Relaxed point defects in ErScCu2Te4 (P3m1)

Each is one defect in a periodic cell, named by the atoms that it adds and removes. Nearby atoms may have rearranged, and its site needn't be the most stable one. Unless it was free, the lattice is the bulk crystal's, which may come from another functional.

One Te vacancy (Cu14Er7Sc7Te27, charge -2), loosely relaxed in r2SCAN+rVV10:
55
Lattice="-8.4886 -7.3514 0 -10.6108 3.6757 0 0 0 -13.5311" pbc="T T T"
Te -12.761 -4.91 -11.685
Te -8.501 -4.921 -11.672
Te -14.888 -1.241 -11.704
Te -10.634 -1.242 -11.717
Te -6.387 -1.242 -11.724
Te -2.15 -1.233 -11.667
Te -8.511 2.404 -11.723
Cu -10.627 -6.119 -10.852
Cu -17 -2.496 -10.91
Cu -12.75 -2.451 -10.917
Cu -8.517 -2.455 -10.928
Cu -4.277 -2.468 -10.901
Cu -10.636 1.21 -10.927
Cu -6.391 1.204 -10.901
Te -10.559 -6.112 -8.272
Te -16.941 -2.452 -8.325
Te -4.249 -2.466 -8.306
Te -12.738 -2.36 -8.323
Te -8.463 -2.428 -8.347
Te -10.631 1.206 -8.341
Te -6.328 1.234 -8.319
Sc -10.591 -3.589 -6.808
Sc -10.531 3.63 -6.771
Sc -14.775 -3.685 -6.748
Sc -6.431 -3.704 -6.724
Sc -4.255 -0.067 -6.735
Sc -8.524 0.057 -6.735
Sc -12.711 0.059 -6.628
Cu -9.568 -5.518 -4.95
Te -12.508 -4.96 -4.963
Te -10.559 -1.283 -4.958
Te -6.503 -1.329 -4.98
Te -8.428 2.476 -4.992
Te -15.05 -1.295 -4.931
Te -2.098 -1.006 -4.924
Cu -7.172 -5.658 -4.656
Cu -8.488 -3.372 -4.64
Cu -4.201 -2.427 -4.527
Cu -10.644 1.224 -4.503
Cu -12.812 -2.458 -4.419
Cu -6.257 1.178 -4.38
Te -10.576 -6.1 -1.786
Te -8.508 -2.526 -1.842
Te -17.048 -2.441 -1.825
Te -4.242 -2.437 -1.787
Te -10.614 1.228 -1.776
Te -6.348 1.227 -1.754
Te -12.731 -2.445 -1.745
Er -8.507 -7.339 -0.065
Er -10.6 -3.704 -0.055
Er -6.383 -3.688 -0.094
Er -14.904 -3.645 -0.096
Er -8.497 -0.063 -0.126
Er -12.742 0.019 -0.07
Er -4.196 0.019 -0.08

One Te vacancy (Cu14Er7Sc7Te27, charge -1, atomic moments summing to 0.6 μB), loosely relaxed in r2SCAN+rVV10:
55
Lattice="-8.4886 -7.3514 0 -10.6108 3.6757 0 0 0 -13.5311" pbc="T T T"
Te -12.765 -4.899 -11.712
Te -8.499 -4.919 -11.682
Te -14.889 -1.246 -11.708
Te -10.611 -1.245 -11.708
Te -6.366 -1.239 -11.737
Te -2.132 -1.225 -11.691
Te -8.51 2.409 -11.736
Cu -10.635 -6.11 -10.905
Cu -17.001 -2.495 -10.922
Cu -8.482 -2.462 -10.929
Cu -4.251 -2.464 -10.94
Cu -12.749 -2.443 -10.931
Cu -10.631 1.209 -10.93
Cu -6.385 1.211 -10.94
Te -6.349 1.231 -8.352
Te -10.579 -6.117 -8.32
Te -4.212 -2.454 -8.347
Te -16.958 -2.439 -8.335
Te -12.737 -2.383 -8.335
Te -8.476 -2.44 -8.343
Te -10.625 1.217 -8.345
Sc -14.8 -3.687 -6.767
Sc -6.347 -3.652 -6.792
Sc -10.625 -3.627 -6.815
Sc -4.267 -0.041 -6.764
Sc -10.572 3.645 -6.785
Sc -12.708 0.033 -6.66
Sc -8.51 0.058 -6.75
Te -12.523 -4.98 -4.972
Te -15.05 -1.278 -4.959
Te -10.583 -1.318 -4.98
Te -6.496 -1.336 -4.989
Te -2.094 -1.061 -4.969
Te -8.462 2.535 -4.992
Cu -9.668 -5.556 -4.707
Cu -7.197 -5.614 -4.587
Cu -8.447 -3.394 -4.557
Cu -12.839 -2.479 -4.374
Cu -4.208 -2.429 -4.405
Cu -10.616 1.19 -4.402
Cu -6.303 1.19 -4.381
Te -10.556 -6.099 -1.818
Te -8.498 -2.511 -1.839
Te -17.033 -2.438 -1.833
Te -4.234 -2.436 -1.755
Te -10.603 1.23 -1.754
Te -6.349 1.228 -1.76
Te -12.736 -2.444 -1.732
Er -8.493 -7.328 -0.07
Er -10.599 -3.701 -0.061
Er -6.386 -3.692 -0.088
Er -14.903 -3.649 -0.105
Er -8.481 -0.058 -0.118
Er -12.731 0.005 -0.052
Er -4.186 0.032 -0.098

One Er vacancy (Cu14Er6Sc7Te28, charge -3), relaxed in r2SCAN+rVV10:
55
Lattice="-8.4886 -7.3514 0 -10.6108 3.6757 0 0 0 -13.5311" pbc="T T T"
Te -8.491 -4.979 -11.771
Te -8.554 2.465 -11.764
Te -12.784 -4.916 -11.7
Te -10.603 -1.264 -11.705
Te -14.849 -1.208 -11.704
Te -6.388 -1.244 -11.735
Te -2.099 -1.208 -11.749
Cu -10.647 -6.109 -10.993
Cu -8.48 -2.568 -11.007
Cu -12.741 -2.456 -10.993
Cu -16.952 -2.447 -10.993
Cu -4.203 -2.387 -11.012
Cu -10.63 1.191 -10.996
Cu -6.485 1.234 -11.01
Te -10.598 -6.111 -8.404
Te -16.961 -2.428 -8.406
Te -12.715 -2.432 -8.399
Te -8.469 -2.435 -8.401
Te -4.245 -2.427 -8.4
Te -10.59 1.239 -8.406
Te -6.349 1.229 -8.406
Sc -19.079 -3.66 -6.841
Sc -14.85 -3.668 -6.842
Sc -10.584 -3.667 -6.832
Sc -6.357 -3.664 -6.826
Sc -12.728 0.032 -6.839
Sc -8.474 0.017 -6.833
Sc -4.222 0.019 -6.832
Te -12.755 -4.895 -5.083
Te -8.501 -4.933 -5.069
Te -14.848 -1.233 -5.087
Te -10.618 -1.239 -5.087
Te -6.379 -1.236 -5.068
Te -2.122 -1.224 -5.075
Te -8.513 2.442 -5.079
Cu -8.505 -2.475 -4.29
Cu -4.242 -2.455 -4.292
Cu -12.731 -2.449 -4.252
Cu -6.389 1.229 -4.285
Cu -10.66 -6.113 -4.216
Cu -16.956 -2.445 -4.233
Cu -10.628 1.191 -4.222
Te -10.529 -6.173 -1.692
Te -17.043 -2.476 -1.705
Te -4.242 -2.452 -1.735
Te -12.719 -2.438 -1.697
Te -8.476 -2.429 -1.731
Te -6.33 1.22 -1.734
Te -10.59 1.329 -1.697
Er -10.584 -3.766 -0.061
Er -6.393 -3.745 -0.062
Er -14.944 -3.642 -0.07
Er -4.15 0.009 -0.058
Er -12.651 0.079 -0.066
Er -8.521 0.074 -0.061

One Er vacancy (Cu14Er6Sc7Te28, charge -2, atomic moments summing to 0.7 μB), relaxed in r2SCAN+rVV10:
55
Lattice="-8.4886 -7.3514 0 -10.6108 3.6757 0 0 0 -13.5311" pbc="T T T"
Te -8.495 -4.992 -11.792
Te -8.558 2.472 -11.776
Te -12.782 -4.924 -11.696
Te -10.599 -1.263 -11.698
Te -14.85 -1.208 -11.705
Te -6.384 -1.246 -11.711
Te -2.098 -1.215 -11.748
Cu -10.652 -6.124 -10.98
Cu -8.483 -2.593 -11.008
Cu -12.745 -2.466 -10.982
Cu -16.96 -2.447 -10.979
Cu -4.198 -2.398 -10.991
Cu -10.63 1.187 -10.989
Cu -6.501 1.232 -11.005
Te -10.591 -6.107 -8.399
Te -16.956 -2.428 -8.401
Te -12.713 -2.43 -8.392
Te -8.468 -2.435 -8.404
Te -4.24 -2.429 -8.389
Te -10.59 1.241 -8.404
Te -6.345 1.233 -8.406
Sc -19.079 -3.66 -6.839
Sc -14.848 -3.672 -6.838
Sc -10.585 -3.662 -6.831
Sc -6.359 -3.661 -6.825
Sc -12.725 0.032 -6.834
Sc -8.472 0.015 -6.836
Sc -4.223 0.018 -6.83
Te -12.743 -4.904 -5.081
Te -8.498 -4.929 -5.069
Te -14.854 -1.244 -5.082
Te -10.621 -1.234 -5.083
Te -6.372 -1.237 -5.067
Te -2.115 -1.222 -5.073
Te -8.51 2.438 -5.074
Cu -12.731 -2.453 -4.271
Cu -8.505 -2.468 -4.309
Cu -4.232 -2.463 -4.315
Cu -6.383 1.23 -4.298
Cu -10.646 -6.109 -4.21
Cu -16.96 -2.447 -4.236
Cu -10.625 1.193 -4.217
Te -10.509 -6.172 -1.689
Te -17.059 -2.465 -1.71
Te -4.24 -2.461 -1.745
Te -12.745 -2.43 -1.708
Te -8.491 -2.425 -1.741
Te -6.324 1.234 -1.736
Te -10.597 1.359 -1.691
Er -14.935 -3.651 -0.065
Er -10.585 -3.736 -0.065
Er -6.401 -3.709 -0.064
Er -4.166 -0.006 -0.06
Er -12.656 0.073 -0.075
Er -8.519 0.073 -0.08

One Sc vacancy (Cu14Er7Sc6Te28, charge -3), relaxed in r2SCAN+rVV10:
55
Lattice="-8.4886 -7.3514 0 -10.6108 3.6757 0 0 0 -13.5311" pbc="T T T"
Te -12.764 -4.898 -11.713
Te -8.503 -4.929 -11.689
Te -14.839 -1.23 -11.721
Te -10.62 -1.25 -11.721
Te -6.379 -1.237 -11.689
Te -2.122 -1.229 -11.697
Te -8.516 2.447 -11.696
Cu -10.662 -6.117 -10.909
Cu -12.734 -2.454 -10.909
Cu -8.502 -2.471 -10.933
Cu -4.245 -2.453 -10.939
Cu -16.955 -2.438 -10.924
Cu -10.626 1.188 -10.911
Cu -6.393 1.226 -10.938
Te -10.59 -6.124 -8.376
Te -16.973 -2.435 -8.385
Te -12.707 -2.433 -8.358
Te -8.473 -2.44 -8.378
Te -4.221 -2.433 -8.385
Te -6.349 1.236 -8.384
Te -10.576 1.255 -8.375
Sc -14.93 -3.626 -6.855
Sc -10.586 -3.759 -6.835
Sc -6.374 -3.736 -6.838
Sc -4.153 0.021 -6.833
Sc -12.636 0.076 -6.848
Sc -8.511 0.067 -6.83
Te -12.767 -4.922 -5.053
Te -8.494 -4.939 -5.128
Te -10.608 -1.254 -5.054
Te -14.854 -1.224 -5.056
Te -6.384 -1.246 -5.081
Te -2.12 -1.234 -5.095
Te -8.516 2.454 -5.123
Cu -10.629 -6.125 -4.357
Cu -16.971 -2.452 -4.355
Cu -4.212 -2.413 -4.353
Cu -10.612 1.204 -4.36
Cu -6.457 1.227 -4.355
Cu -12.738 -2.461 -4.341
Cu -8.489 -2.544 -4.344
Te -10.596 -6.123 -1.743
Te -16.975 -2.433 -1.748
Te -12.72 -2.444 -1.736
Te -8.473 -2.439 -1.729
Te -4.249 -2.442 -1.729
Te -10.587 1.24 -1.745
Te -6.356 1.226 -1.739
Er -14.862 -3.67 -0.05
Er -12.719 0.021 -0.055
Er -8.48 -7.342 -0.047
Er -10.598 -3.685 -0.046
Er -6.363 -3.674 -0.03
Er -8.48 0.012 -0.036
Er -4.231 0.009 -0.038

One Sc vacancy (Cu14Er7Sc6Te28, charge -2, atomic moments summing to 0.7 μB), relaxed in r2SCAN+rVV10:
55
Lattice="-8.4886 -7.3514 0 -10.6108 3.6757 0 0 0 -13.5311" pbc="T T T"
Te -12.758 -4.898 -11.714
Te -8.499 -4.928 -11.689
Te -10.617 -1.252 -11.716
Te -14.84 -1.229 -11.717
Te -6.376 -1.237 -11.692
Te -2.118 -1.228 -11.691
Te -8.514 2.445 -11.689
Cu -10.653 -6.112 -10.911
Cu -12.735 -2.452 -10.916
Cu -8.496 -2.471 -10.943
Cu -16.955 -2.437 -10.929
Cu -4.243 -2.448 -10.945
Cu -10.625 1.187 -10.91
Cu -6.387 1.226 -10.945
Te -10.595 -6.11 -8.374
Te -16.961 -2.416 -8.388
Te -12.721 -2.424 -8.359
Te -8.471 -2.433 -8.382
Te -4.218 -2.433 -8.385
Te -6.341 1.245 -8.386
Te -10.58 1.271 -8.37
Sc -14.924 -3.628 -6.856
Sc -12.638 0.072 -6.853
Sc -10.58 -3.737 -6.834
Sc -6.372 -3.71 -6.842
Sc -4.159 0.019 -6.841
Sc -8.505 0.073 -6.848
Te -8.499 -4.957 -5.143
Te -12.785 -4.933 -5.052
Te -10.608 -1.257 -5.05
Te -6.381 -1.256 -5.065
Te -14.853 -1.225 -5.059
Te -2.124 -1.235 -5.103
Te -8.524 2.453 -5.133
Cu -10.643 -6.132 -4.352
Cu -8.495 -2.568 -4.34
Cu -16.975 -2.458 -4.346
Cu -12.743 -2.476 -4.34
Cu -4.205 -2.424 -4.337
Cu -10.627 1.197 -4.347
Cu -6.486 1.212 -4.338
Te -10.594 -6.12 -1.746
Te -16.971 -2.433 -1.748
Te -12.714 -2.444 -1.738
Te -8.474 -2.44 -1.728
Te -4.244 -2.442 -1.724
Te -10.587 1.241 -1.742
Te -6.346 1.224 -1.733
Er -14.861 -3.67 -0.051
Er -12.717 0.019 -0.052
Er -8.479 -7.343 -0.048
Er -10.598 -3.683 -0.047
Er -6.361 -3.674 -0.034
Er -8.48 0.01 -0.038
Er -4.226 0.007 -0.039

One interstitial Te atom (Cu14Er7Sc7Te29, charge -2), relaxed in r2SCAN+rVV10:
57
Lattice="-8.4886 -7.3514 0 -10.6108 3.6757 0 0 0 -13.5311" pbc="T T T"
Er -14.815 -3.68 -13.477
Er -6.351 -3.651 -13.491
Er -10.634 -3.617 -13.467
Er -12.77 -0.036 -13.467
Er -8.467 -0.023 -13.5
Er -4.276 0.01 -13.5
Te -8.508 -5.037 -11.801
Te -2.03 -1.17 -11.807
Te -8.618 2.504 -11.807
Te -12.755 -4.92 -11.598
Te -14.889 -1.242 -11.592
Te -10.598 -1.216 -11.6
Te -6.38 -1.241 -11.646
Cu -8.491 -2.58 -11.057
Cu -4.157 -2.402 -11.098
Cu -6.493 1.263 -11.105
Cu -12.734 -2.448 -10.998
Cu -10.642 -6.128 -10.875
Cu -16.997 -2.455 -10.859
Cu -10.632 1.223 -10.851
Te -8.451 -2.486 -8.509
Te -4.235 -2.4 -8.538
Te -6.444 1.218 -8.547
Te -12.692 -2.422 -8.439
Te -10.518 -6.178 -8.341
Te -17.078 -2.521 -8.32
Te -10.622 1.326 -8.319
Sc -14.834 -3.7 -6.986
Sc -6.314 -3.674 -6.971
Sc -4.319 0.049 -6.999
Sc -10.57 -3.691 -6.946
Sc -12.782 0.046 -6.925
Sc -8.519 -0.047 -6.921
Sc -0.027 -0.017 -6.447
Te -12.603 -4.875 -5.168
Te -8.427 -4.344 -5.182
Te -14.877 -1.364 -5.159
Te -2.623 -1.39 -5.242
Te -6.372 -1.247 -5.159
Te -8.001 2.155 -5.225
Te -10.729 -1.163 -5.144
Cu -10.428 -5.931 -4.396
Cu -17.003 -2.522 -4.439
Cu -10.721 1.254 -4.449
Cu -12.748 -2.478 -4.26
Cu -4.562 -2.735 -4.184
Cu -5.902 1.028 -4.169
Cu -8.566 -1.936 -4.133
Te -10.592 3.644 -3.679
Te -10.864 -5.937 -1.694
Te -8.476 -2.466 -1.659
Te -12.745 -2.44 -1.691
Te -4.235 -2.428 -1.677
Te -16.687 -2.296 -1.714
Te -10.632 0.903 -1.693
Te -6.378 1.236 -1.68
Er -19.087 -3.675 -0.54

One interstitial Te atom (Cu14Er7Sc7Te29, charge -1, atomic moments summing to 0.8 μB), loosely relaxed in r2SCAN+rVV10:
57
Lattice="-8.4886 -7.3514 0 -10.6108 3.6757 0 0 0 -13.5311" pbc="T T T"
Er -14.793 -3.673 -13.471
Er -10.622 -3.612 -13.492
Er -6.344 -3.634 -13.492
Er -12.762 -0.028 -13.499
Er -8.464 -0.009 -13.514
Er -4.278 0.001 -13.499
Te -8.505 -5.03 -11.809
Te -2.028 -1.178 -11.817
Te -8.595 2.506 -11.797
Te -12.738 -4.93 -11.608
Te -14.881 -1.226 -11.6
Te -10.604 -1.217 -11.621
Te -6.384 -1.227 -11.643
Cu -8.492 -2.569 -11.081
Cu -4.162 -2.389 -11.091
Cu -6.473 1.271 -11.057
Cu -12.735 -2.454 -11.012
Cu -10.627 -6.14 -10.889
Cu -16.991 -2.446 -10.87
Cu -10.622 1.223 -10.885
Te -8.473 -2.56 -8.526
Te -4.244 -2.421 -8.524
Te -6.426 1.212 -8.503
Te -10.529 -6.191 -8.351
Te -12.751 -2.431 -8.447
Te -17.064 -2.529 -8.324
Te -10.605 1.322 -8.349
Sc -10.647 -3.704 -6.956
Sc -8.534 -0.14 -6.962
Sc -12.76 0.045 -6.957
Sc -4.302 0.017 -6.975
Sc -14.856 -3.707 -6.924
Sc -6.314 -3.699 -6.941
Sc -0.021 0.007 -6.487
Te -12.679 -4.912 -5.157
Te -8.523 -4.355 -5.169
Te -2.515 -1.411 -5.198
Te -6.349 -1.277 -5.161
Te -8.172 2.082 -5.234
Te -14.847 -1.35 -5.15
Te -10.735 -1.169 -5.142
Cu -16.964 -2.447 -4.443
Cu -10.661 1.296 -4.426
Cu -10.491 -5.932 -4.342
Cu -12.735 -2.512 -4.259
Cu -4.495 -2.709 -4.18
Cu -6.054 1.054 -4.174
Cu -8.559 -1.94 -4.141
Te -8.413 -7.263 -3.668
Te -10.861 -5.958 -1.696
Te -8.465 -2.454 -1.667
Te -12.718 -2.442 -1.69
Te -4.232 -2.415 -1.673
Te -16.643 -2.268 -1.683
Te -10.614 0.947 -1.72
Te -6.379 1.245 -1.674
Er -19.049 -3.643 -0.518

One interstitial Er atom (Cu14Er8Sc7Te28, charge +3), loosely relaxed in r2SCAN+rVV10:
57
Lattice="-8.4886 -7.3514 0 -10.6108 3.6757 0 0 0 -13.5311" pbc="T T T"
Er -4.183 -0.01 -13.528
Er -0.045 -0.015 -13.518
Er -14.86 -3.658 -13.319
Te -12.716 -4.906 -11.662
Te -8.478 -4.902 -11.685
Te -14.879 -1.191 -11.667
Te -10.652 -1.236 -11.693
Te -6.381 -1.192 -11.688
Te -8.524 2.436 -11.657
Te -2.136 -1.229 -11.621
Cu -10.591 -6.119 -10.959
Cu -16.977 -2.457 -10.98
Cu -12.777 -2.448 -10.983
Cu -8.502 -2.435 -11.034
Cu -4.283 -2.419 -10.953
Cu -6.372 1.261 -10.983
Cu -10.63 1.203 -10.946
Te -8.47 -2.413 -8.461
Te -10.646 -6.055 -8.401
Te -4.229 -2.48 -8.392
Te -17.015 -2.407 -8.422
Te -12.686 -2.36 -8.425
Te -6.315 1.222 -8.425
Te -10.536 1.286 -8.391
Sc -14.837 -3.631 -7.049
Sc -8.562 -7.273 -6.87
Sc -6.418 -3.652 -6.889
Sc -10.571 -3.58 -6.888
Sc -4.22 -0.06 -6.872
Sc -8.417 -0.019 -6.889
Sc -12.636 0.088 -6.868
Te -12.773 -4.892 -5.118
Te -8.584 -4.859 -5.091
Te -6.347 -1.302 -5.089
Te -14.873 -1.234 -5.101
Te -10.553 -1.153 -5.094
Te -2.126 -1.209 -5.069
Te -8.479 2.467 -5.125
Cu -10.662 -6.127 -4.271
Cu -4.203 -2.453 -4.279
Cu -17.131 -2.366 -4.331
Cu -12.6 -2.364 -4.349
Cu -8.497 -2.433 -4.281
Cu -6.396 1.073 -4.304
Cu -10.621 1.279 -4.264
Er -14.861 -3.659 -3.269
Te -10.602 -6.114 -1.716
Te -17.005 -2.408 -1.692
Te -12.694 -2.397 -1.687
Te -8.479 -2.425 -1.725
Te -4.241 -2.427 -1.722
Te -6.359 1.207 -1.683
Te -10.609 1.251 -1.714
Er -10.547 -3.695 -0.011
Er -6.36 -3.579 -0.011
Er -8.556 -0.012 0
Er -12.743 0.086 -0.005

One interstitial Er atom (Cu14Er8Sc7Te28, charge +2, atomic moments summing to 0.7 μB), loosely relaxed in r2SCAN+rVV10:
57
Lattice="-8.4886 -7.3514 0 -10.6108 3.6757 0 0 0 -13.5311" pbc="T T T"
Er -8.55 -0.009 -13.528
Er -4.193 0.003 -13.53
Er -0.041 -0.012 -13.522
Er -14.86 -3.652 -13.409
Te -12.726 -4.901 -11.671
Te -8.486 -4.907 -11.69
Te -14.876 -1.2 -11.666
Te -10.65 -1.234 -11.686
Te -6.38 -1.194 -11.68
Te -8.516 2.448 -11.678
Te -2.134 -1.226 -11.626
Cu -10.603 -6.115 -10.954
Cu -16.984 -2.452 -10.972
Cu -12.774 -2.448 -10.963
Cu -8.504 -2.44 -11.023
Cu -6.378 1.26 -10.974
Cu -4.278 -2.427 -10.948
Cu -10.62 1.216 -10.947
Te -8.463 -2.418 -8.451
Te -10.638 -6.068 -8.392
Te -4.23 -2.473 -8.384
Te -17.006 -2.416 -8.414
Te -12.705 -2.368 -8.404
Te -6.323 1.226 -8.418
Te -10.537 1.287 -8.385
Sc -8.545 -7.27 -6.87
Sc -6.408 -3.667 -6.88
Sc -14.844 -3.648 -6.923
Sc -10.586 -3.582 -6.896
Sc -8.415 -0.01 -6.885
Sc -4.234 -0.043 -6.86
Sc -12.643 0.079 -6.873
Te -12.748 -4.908 -5.091
Te -8.586 -4.855 -5.095
Te -6.356 -1.294 -5.091
Te -14.869 -1.208 -5.099
Te -10.547 -1.165 -5.097
Te -2.112 -1.222 -5.081
Te -8.501 2.472 -5.114
Cu -12.595 -2.36 -4.353
Cu -10.644 -6.152 -4.281
Cu -8.491 -2.432 -4.278
Cu -4.207 -2.435 -4.292
Cu -17.131 -2.331 -4.332
Cu -6.406 1.075 -4.328
Cu -10.615 1.265 -4.275
Er -14.866 -3.656 -3.317
Te -10.6 -6.115 -1.721
Te -17.046 -2.403 -1.705
Te -12.665 -2.402 -1.702
Te -8.488 -2.431 -1.721
Te -4.23 -2.418 -1.731
Te -6.365 1.187 -1.703
Te -10.599 1.269 -1.72
Er -10.558 -3.698 -0.009
Er -6.352 -3.59 -0.004
Er -12.739 0.073 -0.002

One interstitial Sc atom (Cu14Er7Sc8Te28, charge +3), relaxed in r2SCAN+rVV10:
57
Lattice="-8.4886 -7.3514 0 -10.6108 3.6757 0 0 0 -13.5311" pbc="T T T"
Er -0.007 0.003 -13.376
Te -12.721 -4.921 -11.719
Te -8.518 -4.884 -11.689
Te -14.894 -1.251 -11.729
Te -2.161 -1.263 -11.678
Te -10.629 -1.203 -11.713
Te -6.382 -1.237 -11.654
Te -8.477 2.437 -11.682
Cu -12.752 -2.454 -11.054
Cu -10.613 -6.157 -11
Cu -17.018 -2.455 -11.005
Cu -4.274 -2.49 -10.964
Cu -8.524 -2.436 -10.982
Cu -10.616 1.248 -10.992
Cu -6.352 1.228 -10.978
Te -12.712 -2.428 -8.479
Te -10.643 -6.109 -8.442
Te -8.475 -2.493 -8.417
Te -16.935 -2.387 -8.447
Te -4.172 -2.408 -8.408
Te -10.571 1.205 -8.436
Te -6.402 1.28 -8.417
Sc -8.468 -7.326 -7.059
Sc -10.657 -3.669 -6.912
Sc -14.814 -3.596 -6.913
Sc -6.275 -3.616 -6.898
Sc -8.47 -0.072 -6.9
Sc -12.668 -0.034 -6.904
Sc -4.312 0.063 -6.896
Te -8.507 -4.951 -5.108
Te -12.81 -4.888 -5.112
Te -10.595 -1.3 -5.108
Te -14.819 -1.186 -5.117
Te -6.371 -1.233 -5.107
Te -2.097 -1.215 -5.127
Te -8.538 2.455 -5.125
Cu -16.882 -2.397 -4.354
Cu -10.731 -6.072 -4.344
Cu -12.741 -2.452 -4.331
Cu -8.458 -2.482 -4.333
Cu -4.243 -2.417 -4.305
Cu -10.631 1.095 -4.339
Cu -6.421 1.206 -4.323
Sc -0.007 -0.002 -3.298
Te -4.243 -2.451 -1.751
Te -12.734 -2.435 -1.762
Te -8.482 -2.433 -1.767
Te -6.343 1.225 -1.764
Te -10.615 -6.128 -1.733
Te -16.985 -2.444 -1.738
Te -10.611 1.227 -1.735
Er -14.804 -3.714 -0.046
Er -10.607 -3.601 -0.045
Er -6.386 -3.618 -0.036
Er -12.794 -0.025 -0.031
Er -8.427 -0.005 -0.03
Er -4.284 -0.032 -0.024

One interstitial Sc atom (Cu14Er7Sc8Te28, charge +2, atomic moments summing to 0.7 μB), loosely relaxed in r2SCAN+rVV10:
57
Lattice="-8.4886 -7.3514 0 -10.6108 3.6757 0 0 0 -13.5311" pbc="T T T"
Er -8.496 -7.347 -13.486
Te -12.729 -4.921 -11.716
Te -8.513 -4.896 -11.698
Te -2.144 -1.253 -11.696
Te -14.89 -1.247 -11.72
Te -10.627 -1.213 -11.713
Te -6.381 -1.234 -11.66
Te -8.488 2.443 -11.695
Cu -10.616 -6.151 -10.997
Cu -17.015 -2.454 -10.989
Cu -12.752 -2.456 -11.035
Cu -4.261 -2.477 -10.972
Cu -8.52 -2.447 -10.979
Cu -10.616 1.239 -10.989
Cu -6.366 1.232 -10.975
Te -12.71 -2.434 -8.459
Te -10.625 -6.116 -8.437
Te -8.474 -2.477 -8.408
Te -16.96 -2.399 -8.427
Te -4.176 -2.409 -8.408
Te -10.573 1.223 -8.43
Te -6.396 1.27 -8.409
Sc -8.476 -7.338 -6.916
Sc -10.643 -3.687 -6.901
Sc -14.838 -3.599 -6.913
Sc -6.283 -3.622 -6.898
Sc -12.667 -0.017 -6.9
Sc -8.484 -0.049 -6.883
Sc -4.293 0.062 -6.895
Te -12.817 -4.886 -5.12
Te -8.505 -4.928 -5.1
Te -10.602 -1.301 -5.112
Te -14.811 -1.191 -5.121
Te -6.361 -1.242 -5.114
Te -2.121 -1.216 -5.116
Te -8.522 2.443 -5.096
Cu -10.744 -6.052 -4.353
Cu -16.869 -2.388 -4.356
Cu -10.648 1.086 -4.359
Cu -12.738 -2.454 -4.328
Cu -8.461 -2.471 -4.34
Cu -4.24 -2.428 -4.318
Cu -6.415 1.19 -4.337
Sc -0.013 0 -3.345
Te -12.729 -2.439 -1.76
Te -8.476 -2.44 -1.768
Te -4.25 -2.443 -1.761
Te -10.599 1.192 -1.752
Te -6.354 1.22 -1.774
Te -10.646 -6.097 -1.749
Te -16.946 -2.429 -1.747
Er -14.814 -3.711 -0.044
Er -10.597 -3.616 -0.04
Er -6.382 -3.631 -0.032
Er -12.783 -0.016 -0.034
Er -8.443 0 -0.033
Er -4.268 -0.028 -0.027

Te in place of one Er atom (Cu14Er6Sc7Te29, charge +1), loosely relaxed in r2SCAN+rVV10:
56
Lattice="-8.4886 -7.3514 0 -10.6108 3.6757 0 0 0 -13.5311" pbc="T T T"
Er -14.804 -3.721 -13.458
Er -10.606 -3.608 -13.45
Er -6.416 -3.616 -13.463
Er -4.255 -0.062 -13.461
Er -12.784 -0.001 -13.477
Er -8.419 0.02 -13.458
Te -2.059 -1.2 -11.75
Te -8.567 2.494 -11.76
Te -8.513 -4.99 -11.745
Te -12.739 -4.928 -11.624
Te -14.886 -1.229 -11.642
Te -10.614 -1.216 -11.63
Te -6.369 -1.235 -11.57
Cu -8.505 -2.557 -10.98
Cu -4.158 -2.415 -10.985
Cu -6.468 1.274 -10.976
Cu -10.635 -6.137 -10.898
Cu -12.748 -2.455 -10.948
Cu -16.988 -2.44 -10.902
Cu -10.613 1.218 -10.913
Te -10.583 -6.116 -8.359
Te -8.488 -2.473 -8.396
Te -16.971 -2.435 -8.364
Te -12.716 -2.435 -8.377
Te -4.216 -2.426 -8.399
Te -6.364 1.245 -8.395
Te -10.588 1.25 -8.371
Sc -19.081 -3.67 -6.796
Sc -14.842 -3.664 -6.838
Sc -10.609 -3.671 -6.819
Sc -6.342 -3.651 -6.836
Sc -12.719 0.014 -6.834
Sc -8.473 -0.009 -6.848
Sc -4.244 0.013 -6.833
Te -12.753 -4.902 -5.061
Te -14.848 -1.233 -5.067
Te -10.607 -1.238 -5.059
Te -6.378 -1.238 -5.058
Te -8.474 2.42 -5.056
Te -8.492 -4.89 -5.046
Te -2.155 -1.248 -5.046
Cu -10.614 -6.132 -4.366
Cu -16.982 -2.465 -4.373
Cu -10.623 1.229 -4.36
Cu -12.726 -2.453 -4.296
Cu -4.275 -2.468 -4.268
Cu -8.492 -2.448 -4.258
Cu -6.363 1.203 -4.264
Te -10.71 -6.047 -1.801
Te -16.854 -2.376 -1.808
Te -10.576 1.097 -1.8
Te -4.267 -2.465 -1.686
Te -12.738 -2.448 -1.699
Te -8.516 -2.416 -1.677
Te -6.312 1.22 -1.684
Te -8.491 -7.34 -0.646
